Relaxed crystal structures

KCaF3 (Pnma), relaxed in r2SCAN:
{"group": "Pnma", "cell": {"a": 6.227, "b": 8.693, "c": 6.114}, "sites": [["K", "4c", 0.0423, 0.25, 0.4889], ["Ca", "4a", 0, 0, 0], ["F", "4c", 0.4718, 0.25, 0.5835], ["F", "8d", 0.2098, 0.5445, 0.7083]]}

LiCaF3 (Pnma), relaxed in r2SCAN:
{"group": "Pnma", "cell": {"a": 5.711, "b": 7.336, "c": 5.16}, "sites": [["Ca", "4c", 0.0903, 0.25, 0.9776], ["Li", "4b", 0, 0, 0.5], ["F", "4c", 0.4677, 0.25, 0.1065], ["F", "8d", 0.3133, 0.0547, 0.6842]]}

Li4Ca3F10 (I4/mmm), relaxed in r2SCAN:
{"group": "I4/mmm", "cell": {"a": 3.863, "c": 25.357}, "sites": [["Ca", "2a", 0, 0, 0], ["Ca", "4e", 0, 0, 0.3923], ["Li", "4e", 0, 0, 0.1737], ["Li", "4d", 0, 0.5, 0.25], ["F", "8g", 0, 0.5, 0.0536], ["F", "8g", 0, 0.5, 0.1596], ["F", "4e", 0, 0, 0.2453]]}

Li4Ca3F10 (Immm), relaxed in r2SCAN:
{"group": "Immm", "cell": {"a": 3.801, "b": 3.897, "c": 25.812}, "sites": [["Ca", "2a", 0, 0, 0], ["Ca", "4i", 0, 0, 0.394], ["Li", "4i", 0, 0, 0.1725], ["Li", "4j", 0.5, 0, 0.2595], ["F", "4j", 0.5, 0, 0.0524], ["F", "4j", 0.5, 0, 0.4468], ["F", "4j", 0.5, 0, 0.1546], ["F", "4j", 0.5, 0, 0.3397], ["F", "4i", 0, 0, 0.2433]]}
